Relaxed surfaces of Ba8Hf6O19 (P4/nmm)

Miller indices refer to the conventional cell with roughly a = 4.2 Å, c = 61.5 Å. A slab's termination, or an adsorbate's site, needn't be the most stable one. Unless it was free, the lattice is the bulk crystal's, which may come from another functional.

A (001) slab (16 Ba, 12 Hf and 38 O atoms), relaxed in r2SCAN:
66
Lattice="4.181 0 0 0 4.181 0 0 0 73.9259" pbc="T T F"
Ba 1.045 1.045 8.006
O 1.045 1.045 10.615
Ba 3.136 3.136 10.78
Hf 1.045 1.045 12.696
O 3.136 1.045 12.724
O 1.045 3.136 12.724
O 1.045 1.045 14.809
Ba 3.136 3.136 14.831
Hf 1.045 1.045 16.895
O 3.136 1.045 16.897
O 1.045 3.136 16.897
O 1.045 1.045 18.985
Ba 3.136 3.136 18.99
Hf 1.045 1.045 21.074
O 3.136 1.045 21.073
O 1.045 3.136 21.073
O 1.045 1.045 23.162
Ba 3.136 3.136 23.163
O 3.136 1.045 25.25
O 1.045 3.136 25.25
Hf 1.045 1.045 25.251
O 1.045 1.045 27.339
Ba 3.136 3.136 27.337
Hf 1.045 1.045 29.431
O 3.136 1.045 29.426
O 1.045 3.136 29.426
O 1.045 1.045 31.515
Ba 3.136 3.136 31.498
Hf 1.045 1.045 33.629
O 3.136 1.045 33.604
O 1.045 3.136 33.604
Ba 3.136 3.136 35.567
O 1.045 1.045 35.704
O 3.136 3.136 38.222
Ba 1.045 1.045 38.359
O 3.136 1.045 40.322
O 1.045 3.136 40.322
Hf 3.136 3.136 40.297
Ba 1.045 1.045 42.428
O 3.136 3.136 42.411
O 3.136 1.045 44.5
O 1.045 3.136 44.5
Hf 3.136 3.136 44.495
Ba 1.045 1.045 46.589
O 3.136 3.136 46.587
O 3.136 1.045 48.676
O 1.045 3.136 48.676
Hf 3.136 3.136 48.675
Ba 1.045 1.045 50.763
O 3.136 3.136 50.764
O 3.136 1.045 52.853
O 1.045 3.136 52.853
Hf 3.136 3.136 52.852
Ba 1.045 1.045 54.936
O 3.136 3.136 54.94
O 3.136 1.045 57.029
O 1.045 3.136 57.029
Hf 3.136 3.136 57.031
Ba 1.045 1.045 59.095
O 3.136 3.136 59.117
O 3.136 1.045 61.202
O 1.045 3.136 61.202
Hf 3.136 3.136 61.23
Ba 1.045 1.045 63.146
O 3.136 3.136 63.311
Ba 3.136 3.136 65.92

A (101) slab (48 Ba, 36 Hf and 114 O atoms), relaxed in r2SCAN with the first 86 atoms held:
198
Lattice="4.181 0 0 0 61.7082 0 0 0 29.7751" pbc="T T F"
Ba 3.136 4.957 12.129
O 3.136 36.891 12.203
O 1.045 7.021 12.269
Ba 1.045 38.997 12.346
Ba 3.136 9.106 12.411
O 3.136 41.058 12.486
O 1.045 11.186 12.552
Ba 1.045 43.144 12.627
Ba 3.136 13.269 12.694
O 1.045 15.352 12.835
O 3.136 45.223 12.768
Ba 1.045 47.306 12.91
Ba 3.136 17.431 12.976
O 1.045 19.517 13.118
O 3.136 49.389 13.051
Ba 1.045 51.469 13.193
Ba 3.136 21.578 13.258
O 3.136 53.554 13.334
O 1.045 23.684 13.401
Ba 3.136 25.616 13.532
Ba 1.045 55.618 13.474
O 3.136 57.721 13.617
Ba 1.045 59.678 13.75
O 1.045 0.618 13.93
Ba 3.136 31.933 13.961
Hf 1.045 2.688 14.071
O 3.136 2.713 14.072
O 3.136 34.655 14.146
O 1.045 4.797 14.214
O 1.045 36.75 14.288
Hf 3.136 36.719 14.286
Hf 1.045 6.876 14.355
O 3.136 6.879 14.355
O 3.136 38.833 14.43
O 1.045 8.962 14.497
Hf 1.045 11.044 14.638
O 3.136 11.045 14.638
O 1.045 40.916 14.571
Hf 3.136 40.912 14.571
O 3.136 42.999 14.713
O 1.045 13.127 14.779
Hf 1.045 15.211 14.921
O 3.136 15.21 14.921
O 1.045 45.082 14.854
Hf 3.136 45.081 14.854
O 3.136 47.164 14.996
O 1.045 17.293 15.062
O 1.045 49.247 15.137
Hf 3.136 49.247 15.137
Hf 1.045 19.38 15.204
O 3.136 19.376 15.204
O 1.045 21.459 15.345
O 3.136 51.33 15.279
O 1.045 53.413 15.42
Hf 3.136 53.416 15.42
O 3.136 23.542 15.487
Hf 1.045 23.573 15.489
O 1.045 25.637 15.629
O 3.136 55.495 15.561
O 1.045 57.579 15.703
Hf 3.136 57.604 15.705
Ba 1.045 28.359 15.814
O 3.136 59.674 15.845
Ba 3.136 0.613 16.025
O 1.045 2.571 16.158
Ba 1.045 34.676 16.243
Ba 3.136 4.673 16.301
O 1.045 6.738 16.441
O 3.136 36.608 16.374
Ba 1.045 38.714 16.517
Ba 3.136 8.823 16.583
O 1.045 10.903 16.724
O 3.136 40.775 16.657
Ba 1.045 42.861 16.799
Ba 3.136 12.986 16.865
O 3.136 44.94 16.94
O 1.045 15.068 17.007
Ba 3.136 17.148 17.148
Ba 1.045 47.023 17.081
O 3.136 49.105 17.223
O 1.045 19.234 17.29
Ba 3.136 21.295 17.429
Ba 1.045 51.185 17.364
O 3.136 53.271 17.506
O 1.045 23.401 17.572
Ba 1.045 55.335 17.646
Ba 1.045 35.721 7.621
O 3.136 37.214 8.021
Ba 1.045 39.469 8.269
O 3.136 41.326 8.339
Ba 1.045 43.512 8.569
O 3.136 45.471 8.61
Ba 1.045 47.646 8.852
O 3.136 49.637 8.891
Ba 1.045 51.79 9.125
O 3.136 53.808 9.174
Ba 1.045 55.916 9.413
O 3.136 58.007 9.441
Ba 3.136 32.519 9.471
Ba 1.045 60.018 9.696
O 3.136 2.979 9.94
O 1.045 0.896 10.041
Hf 1.045 2.987 10.036
O 3.136 34.965 9.978
O 1.045 5.08 10.123
Hf 3.136 37.048 10.059
O 1.045 37.085 10.06
Hf 1.045 7.155 10.313
O 3.136 7.163 10.282
O 3.136 39.14 10.257
O 1.045 9.245 10.413
O 1.045 41.23 10.387
Hf 3.136 41.235 10.37
O 3.136 43.298 10.537
Hf 1.045 11.316 10.596
O 3.136 11.329 10.565
Hf 3.136 45.392 10.639
O 1.045 13.41 10.698
O 1.045 45.375 10.661
O 3.136 15.494 10.849
O 3.136 47.455 10.807
Hf 1.045 15.475 10.879
O 1.045 49.531 10.942
Hf 3.136 49.55 10.917
O 1.045 17.573 10.982
O 3.136 19.658 11.132
Ba 1.045 28.192 11.103
O 3.136 51.615 11.085
Hf 1.045 19.632 11.16
O 1.045 53.694 11.226
Hf 3.136 53.71 11.199
O 1.045 21.729 11.275
O 3.136 55.781 11.348
Hf 1.045 23.791 11.439
O 3.136 23.821 11.405
O 1.045 57.853 11.514
Hf 3.136 57.896 11.471
O 3.136 59.965 11.584
O 1.045 25.858 11.673
Ba 3.136 0.908 11.795
O 1.045 2.928 12.001
Ba 1.045 35.015 12.031
Ba 3.136 25.277 17.744
O 3.136 57.363 17.774
Ba 1.045 59.384 17.98
O 3.136 34.434 18.102
O 1.045 0.327 18.191
Hf 1.045 2.396 18.304
O 3.136 2.439 18.261
Hf 3.136 36.501 18.336
O 1.045 4.511 18.428
O 1.045 36.47 18.37
O 3.136 6.598 18.549
O 3.136 38.563 18.5
Hf 1.045 6.582 18.576
O 1.045 40.634 18.643
Hf 3.136 40.66 18.615
O 1.045 8.677 18.69
Ba 3.136 32.099 18.672
O 3.136 10.761 18.833
O 3.136 42.719 18.793
Hf 1.045 10.742 18.858
O 1.045 44.797 18.927
Hf 3.136 44.817 18.896
O 1.045 12.837 18.969
Hf 1.045 14.9 19.136
O 3.136 14.916 19.115
O 3.136 46.882 19.077
O 1.045 16.994 19.239
O 1.045 48.963 19.21
Hf 3.136 48.976 19.179
Hf 1.045 19.057 19.405
O 3.136 19.062 19.388
O 3.136 51.047 19.362
O 1.045 21.152 19.519
O 1.045 53.129 19.493
Hf 3.136 53.137 19.462
Hf 1.045 23.244 19.716
O 3.136 23.207 19.715
O 3.136 55.211 19.652
Hf 3.136 57.305 19.739
O 3.136 59.396 19.734
O 1.045 25.327 19.797
O 1.045 57.313 19.835
Ba 3.136 0.274 20.079
O 1.045 2.285 20.334
Ba 1.045 27.773 20.304
Ba 3.136 4.376 20.362
O 1.045 6.484 20.601
Ba 3.136 8.502 20.65
O 1.045 10.654 20.884
Ba 3.136 12.646 20.924
O 1.045 14.821 21.165
Ba 3.136 16.78 21.206
O 1.045 18.966 21.436
Ba 3.136 20.823 21.507
O 1.045 23.078 21.754
Ba 3.136 24.571 22.154

A (102) slab (48 Ba, 36 Hf and 114 O atoms), relaxed in r2SCAN with the first 138 atoms held:
198
Lattice="4.181 0 0 0 62.1317 0 0 0 33.2022" pbc="T T F"
O 1.045 4.131 12.155
O 3.136 51.05 12.199
O 3.136 36.288 12.304
Hf 1.045 6.196 12.436
O 3.136 6.199 12.436
O 1.045 53.119 12.48
Hf 3.136 53.122 12.48
Ba 1.045 38.379 12.588
O 1.045 8.268 12.717
O 3.136 55.187 12.761
O 3.136 40.426 12.866
Hf 1.045 10.336 12.998
O 3.136 10.336 12.998
O 1.045 57.257 13.042
Hf 3.136 57.282 13.045
Ba 1.045 42.498 13.147
O 1.045 12.405 13.279
O 3.136 59.337 13.324
O 3.136 44.563 13.428
Hf 1.045 14.474 13.56
O 3.136 14.473 13.56
Ba 3.136 31.223 13.725
Ba 1.045 46.632 13.709
Ba 3.136 61.967 13.682
O 1.045 16.542 13.841
O 1.045 1.78 13.946
O 3.136 48.7 13.99
Hf 1.045 18.615 14.123
O 3.136 18.61 14.122
O 3.136 33.926 14.093
Ba 3.136 3.868 14.229
Ba 1.045 50.766 14.27
O 1.045 20.679 14.403
O 1.045 36.007 14.375
Hf 3.136 35.977 14.371
O 1.045 5.918 14.508
O 3.136 52.838 14.551
O 3.136 22.749 14.684
Hf 1.045 22.779 14.688
O 3.136 38.076 14.656
Ba 3.136 7.989 14.789
Ba 1.045 54.888 14.83
O 1.045 40.145 14.937
Hf 3.136 40.141 14.937
O 1.045 24.829 14.967
O 1.045 10.055 15.07
O 3.136 56.976 15.113
O 3.136 42.214 15.218
Ba 1.045 27.532 15.334
Ba 3.136 12.124 15.351
Ba 1.045 58.92 15.378
O 1.045 44.282 15.499
Hf 3.136 44.281 15.499
O 1.045 14.192 15.632
O 1.045 61.55 15.735
O 3.136 46.351 15.78
Ba 3.136 16.257 15.912
Hf 1.045 1.474 16.014
O 3.136 1.498 16.017
O 1.045 48.419 16.061
Hf 3.136 48.419 16.061
O 1.045 18.329 16.194
Ba 1.045 33.806 16.186
O 1.045 3.568 16.298
O 3.136 50.488 16.342
O 3.136 35.725 16.447
Ba 3.136 20.376 16.472
Hf 1.045 5.633 16.579
O 3.136 5.637 16.579
O 1.045 52.556 16.623
Hf 3.136 52.56 16.623
Ba 1.045 37.817 16.731
O 1.045 22.467 16.756
O 1.045 7.705 16.86
O 3.136 54.625 16.904
Ba 3.136 24.386 17.016
O 3.136 39.864 17.009
Hf 1.045 9.773 17.141
O 3.136 9.774 17.141
O 1.045 56.694 17.185
Hf 3.136 56.719 17.188
Ba 1.045 41.935 17.29
O 1.045 11.842 17.422
O 3.136 58.774 17.467
O 3.136 44.001 17.571
Hf 1.045 13.911 17.703
O 3.136 13.911 17.703
Ba 3.136 61.405 17.825
Ba 3.136 30.66 17.868
Ba 1.045 46.069 17.852
O 1.045 15.979 17.984
O 1.045 1.217 18.089
O 3.136 48.138 18.133
O 3.136 33.363 18.236
O 3.136 18.048 18.265
Hf 1.045 18.052 18.266
Ba 3.136 3.305 18.372
Ba 1.045 50.203 18.413
O 1.045 20.116 18.546
O 1.045 35.444 18.518
Hf 3.136 35.414 18.514
O 1.045 5.355 18.651
O 3.136 52.275 18.694
Hf 1.045 22.216 18.831
O 3.136 22.186 18.827
O 3.136 37.514 18.799
Ba 3.136 7.427 18.932
Ba 1.045 54.325 18.973
O 1.045 24.267 19.11
O 1.045 39.582 19.08
Hf 3.136 39.578 19.08
O 1.045 9.492 19.213
O 3.136 56.413 19.256
O 3.136 41.651 19.361
Ba 3.136 11.561 19.494
Ba 1.045 26.97 19.477
Ba 1.045 58.357 19.521
O 1.045 43.719 19.642
Hf 3.136 43.719 19.642
O 1.045 13.629 19.775
O 3.136 45.788 19.923
O 1.045 60.987 19.878
Ba 3.136 15.695 20.055
Hf 1.045 0.911 20.157
O 3.136 0.936 20.16
O 1.045 47.856 20.204
Hf 3.136 47.857 20.204
O 1.045 17.766 20.337
O 1.045 3.005 20.441
O 3.136 49.925 20.485
Ba 3.136 19.813 20.615
Hf 1.045 5.071 20.722
O 3.136 5.074 20.722
O 1.045 51.994 20.766
Hf 3.136 51.997 20.766
O 1.045 21.905 20.899
O 1.045 7.142 21.003
O 3.136 54.062 21.047
Ba 1.045 35.391 7.702
O 3.136 36.888 8.157
Ba 1.045 39.128 8.549
O 3.136 40.968 8.746
Ba 1.045 43.14 9.121
O 3.136 45.097 9.296
Ba 3.136 32.12 9.361
Ba 1.045 47.236 9.682
O 3.136 34.516 9.929
O 3.136 49.251 9.861
O 1.045 36.618 10.187
Hf 3.136 36.598 10.182
Ba 1.045 51.358 10.255
O 3.136 38.662 10.51
O 3.136 53.386 10.451
O 1.045 40.738 10.78
Hf 3.136 40.747 10.771
Ba 1.045 55.444 10.841
O 3.136 57.561 11.01
O 3.136 42.794 11.064
O 1.045 44.861 11.332
Hf 3.136 44.874 11.317
Ba 1.045 59.505 11.381
O 3.136 46.924 11.613
O 1.045 62.069 11.849
O 3.136 2.024 11.933
O 1.045 48.988 11.895
Hf 3.136 49 11.875
Hf 1.045 2.008 11.995
Ba 1.045 34.429 12.026
Ba 3.136 23.764 21.176
Hf 3.136 56.185 21.208
Hf 1.045 9.193 21.327
O 3.136 9.205 21.307
O 1.045 56.168 21.269
O 3.136 58.255 21.354
O 1.045 11.268 21.589
Ba 3.136 60.819 21.821
Hf 1.045 13.319 21.885
O 3.136 13.332 21.87
O 1.045 15.398 22.138
O 1.045 0.631 22.192
Ba 3.136 2.749 22.362
Hf 1.045 17.446 22.431
O 3.136 17.455 22.423
O 1.045 19.531 22.692
O 1.045 4.807 22.751
Ba 3.136 6.835 22.947
Hf 1.045 21.595 23.021
O 3.136 21.574 23.015
O 1.045 8.941 23.342
O 1.045 23.677 23.273
Ba 3.136 10.957 23.521
Ba 1.045 26.073 23.842
O 1.045 13.095 23.906
Ba 3.136 15.053 24.081
O 1.045 17.225 24.456
Ba 3.136 19.065 24.653
O 1.045 21.305 25.045
Ba 3.136 22.801 25.5

A (102) slab (48 Ba, 36 Hf and 114 O atoms), relaxed in r2SCAN:
198
Lattice="4.181 0 0 0 62.1317 0 0 0 28.2735" pbc="T T F"
O 3.136 7.225 7.728
Hf 1.045 7.632 8.012
Ba 3.136 25.707 8.05
O 1.045 24.427 8.12
Ba 1.045 39.594 8.124
O 1.045 9.5 8.267
O 3.136 41.556 8.31
O 3.136 56.755 8.256
Ba 3.136 33.02 8.468
O 3.136 11.532 8.56
O 1.045 58.747 8.59
Hf 1.045 11.649 8.662
Ba 1.045 43.593 8.667
Hf 3.136 58.677 8.678
O 1.045 13.633 8.844
O 3.136 45.528 8.847
Hf 1.045 15.703 9.216
O 3.136 15.668 9.169
Ba 1.045 47.736 9.244
Ba 3.136 1.043 9.304
O 3.136 60.728 9.274
O 1.045 17.736 9.391
O 3.136 49.616 9.401
O 1.045 3.078 9.482
Ba 1.045 56.037 9.517
O 3.136 19.789 9.723
O 1.045 7.078 9.833
Hf 1.045 19.772 9.764
O 3.136 34.991 9.811
O 1.045 37.184 9.787
O 3.136 39.127 9.807
Ba 1.045 51.898 9.792
Ba 3.136 4.951 9.857
Hf 3.136 37.001 9.917
O 3.136 53.616 9.936
O 1.045 21.818 10.032
Hf 1.045 23.866 10.008
O 3.136 23.999 10.183
Hf 3.136 41.209 10.304
Ba 3.136 9.281 10.402
O 1.045 41.172 10.351
O 1.045 26.057 10.511
Ba 1.045 28.555 10.463
O 1.045 11.312 10.57
O 3.136 58.216 10.611
O 3.136 43.236 10.681
Ba 3.136 13.392 10.863
O 1.045 45.3 10.899
Hf 3.136 45.341 10.852
Ba 1.045 60.171 10.907
O 1.045 0.694 11.191
O 1.045 15.427 11.152
O 3.136 47.366 11.202
Ba 3.136 17.484 11.384
Hf 3.136 49.494 11.405
Hf 1.045 2.703 11.509
O 3.136 2.773 11.549
O 1.045 49.407 11.467
Ba 1.045 34.845 11.648
O 1.045 19.479 11.702
O 1.045 4.859 11.752
O 3.136 51.487 11.792
Ba 3.136 21.632 11.875
O 3.136 36.921 11.877
Hf 3.136 53.696 11.912
O 3.136 6.921 11.968
O 1.045 53.492 12.048
Hf 1.045 6.839 12.164
Ba 1.045 38.859 12.229
O 1.045 8.961 12.251
O 1.045 23.704 12.254
Ba 3.136 25.574 12.304
O 3.136 55.669 12.323
O 3.136 40.816 12.408
O 3.136 11.006 12.619
Hf 3.136 57.804 12.607
Hf 1.045 10.997 12.727
Ba 1.045 42.978 12.713
O 1.045 57.779 12.695
O 1.045 13.073 12.911
O 3.136 45.04 12.99
O 3.136 59.83 13.105
O 3.136 15.133 13.215
Ba 1.045 47.115 13.239
Hf 1.045 15.128 13.276
Ba 3.136 31.794 13.27
Ba 3.136 0.439 13.363
O 1.045 17.196 13.539
O 3.136 34.408 13.547
O 1.045 2.516 13.595
O 3.136 49.142 13.558
Ba 1.045 51.306 13.743
Hf 1.045 19.27 13.806
O 3.136 19.26 13.785
O 1.045 36.475 13.914
Ba 3.136 4.416 14.005
O 1.045 21.335 14.018
Hf 3.136 36.438 14.027
O 1.045 6.631 14.135
O 3.136 53.25 14.138
Hf 1.045 23.443 14.246
O 3.136 38.546 14.255
Ba 1.045 55.465 14.269
O 3.136 23.406 14.359
Ba 3.136 8.575 14.53
O 1.045 40.621 14.489
Hf 3.136 40.61 14.467
O 1.045 10.739 14.715
O 1.045 25.473 14.726
O 3.136 42.685 14.734
O 3.136 57.365 14.679
Ba 1.045 59.442 14.911
Ba 3.136 12.766 15.035
Ba 1.045 28.087 15.004
Hf 3.136 44.753 14.997
O 1.045 44.748 15.059
O 1.045 0.051 15.168
O 1.045 14.841 15.284
O 3.136 46.808 15.362
Hf 3.136 48.883 15.546
O 3.136 2.102 15.579
Ba 3.136 16.903 15.561
Hf 1.045 2.077 15.667
O 1.045 48.875 15.654
O 1.045 19.064 15.866
O 1.045 4.212 15.95
Ba 3.136 21.022 16.044
Ba 1.045 34.307 15.97
O 3.136 36.177 16.019
O 3.136 50.92 16.023
Hf 3.136 53.042 16.11
O 3.136 6.388 16.226
O 1.045 52.96 16.305
Hf 1.045 6.185 16.362
O 1.045 22.959 16.397
Ba 1.045 38.249 16.398
O 1.045 8.394 16.481
O 3.136 55.021 16.522
Ba 3.136 25.036 16.625
O 3.136 40.402 16.571
O 1.045 57.108 16.724
O 3.136 10.473 16.806
Hf 3.136 57.178 16.764
Hf 1.045 10.387 16.869
Ba 1.045 42.396 16.89
O 1.045 12.515 17.071
O 3.136 44.454 17.121
O 3.136 59.187 17.082
Hf 1.045 14.54 17.421
O 3.136 14.581 17.374
Ba 1.045 46.489 17.41
Ba 3.136 61.842 17.366
O 1.045 16.645 17.593
O 1.045 1.665 17.662
O 3.136 48.569 17.704
Ba 3.136 31.326 17.81
O 3.136 33.823 17.762
O 3.136 18.709 17.922
Ba 1.045 50.599 17.871
Hf 1.045 18.672 17.969
O 1.045 35.882 18.09
O 3.136 38.063 18.241
O 1.045 6.265 18.337
Hf 3.136 36.015 18.265
Hf 1.045 22.88 18.356
O 3.136 52.802 18.44
Ba 1.045 54.929 18.417
Ba 3.136 7.983 18.481
O 1.045 20.754 18.466
O 3.136 22.697 18.486
O 1.045 24.89 18.462
Hf 3.136 40.109 18.51
O 1.045 40.092 18.551
Ba 3.136 3.843 18.757
O 3.136 56.803 18.791
O 1.045 10.264 18.872
O 3.136 42.145 18.883
Ba 3.136 12.145 19.03
Ba 1.045 58.838 18.969
O 1.045 61.284 18.999
O 1.045 44.213 19.104
Hf 3.136 44.178 19.058
O 1.045 14.353 19.426
O 3.136 46.247 19.429
Hf 1.045 1.203 19.595
Ba 3.136 16.287 19.607
Hf 3.136 48.232 19.611
O 3.136 1.134 19.684
O 1.045 48.349 19.714
Ba 1.045 26.861 19.806
O 1.045 3.126 20.017
O 1.045 18.325 19.964
O 3.136 50.381 20.006
Ba 3.136 20.287 20.15
Ba 1.045 34.174 20.224
O 3.136 35.454 20.153
Hf 3.136 52.249 20.261
O 1.045 52.656 20.546
